Relaxed crystal structures

Ni2VAl (Fm-3m), relaxed in r2SCAN:
{"group": "Fm-3m", "cell": {"a": 5.748}, "sites": [["V", "4a", 0, 0, 0], ["Ni", "8c", 0.25, 0.25, 0.25], ["Al", "4b", 0.5, 0.5, 0.5]]}

Co2VSi (Fm-3m), relaxed in r2SCAN:
{"group": "Fm-3m", "cell": {"a": 5.63}, "sites": [["V", "4a", 0, 0, 0], ["Co", "8c", 0.25, 0.25, 0.25], ["Si", "4b", 0.5, 0.5, 0.5]]}

VTc2Ga (Fm-3m), relaxed in r2SCAN:
{"group": "Fm-3m", "cell": {"a": 6.042}, "sites": [["V", "4a", 0, 0, 0], ["Tc", "8c", 0.25, 0.25, 0.25], ["Ga", "4b", 0.5, 0.5, 0.5]]}

Rh2VGa (Fm-3m), relaxed in r2SCAN:
{"group": "Fm-3m", "cell": {"a": 6.032}, "sites": [["V", "4a", 0, 0, 0], ["Rh", "8c", 0.25, 0.25, 0.25], ["Ga", "4b", 0.5, 0.5, 0.5]]}

Rh2VGe (I4/mmm), relaxed in r2SCAN:
{"group": "I4/mmm", "cell": {"a": 3.918, "c": 7.112}, "sites": [["Rh", "4d", 0, 0.5, 0.25], ["V", "2a", 0, 0, 0], ["Ge", "2b", 0, 0, 0.5]]}

Ti2VAl (Fm-3m), relaxed in r2SCAN:
{"group": "Fm-3m", "cell": {"a": 6.348}, "sites": [["V", "4a", 0, 0, 0], ["Ti", "8c", 0.25, 0.25, 0.25], ["Al", "4b", 0.5, 0.5, 0.5]]}

VMn2Zn (Fm-3m), relaxed in r2SCAN:
{"group": "Fm-3m", "cell": {"a": 6.058}, "sites": [["V", "4a", 0, 0, 0], ["Mn", "8c", 0.25, 0.25, 0.25], ["Zn", "4b", 0.5, 0.5, 0.5]]}
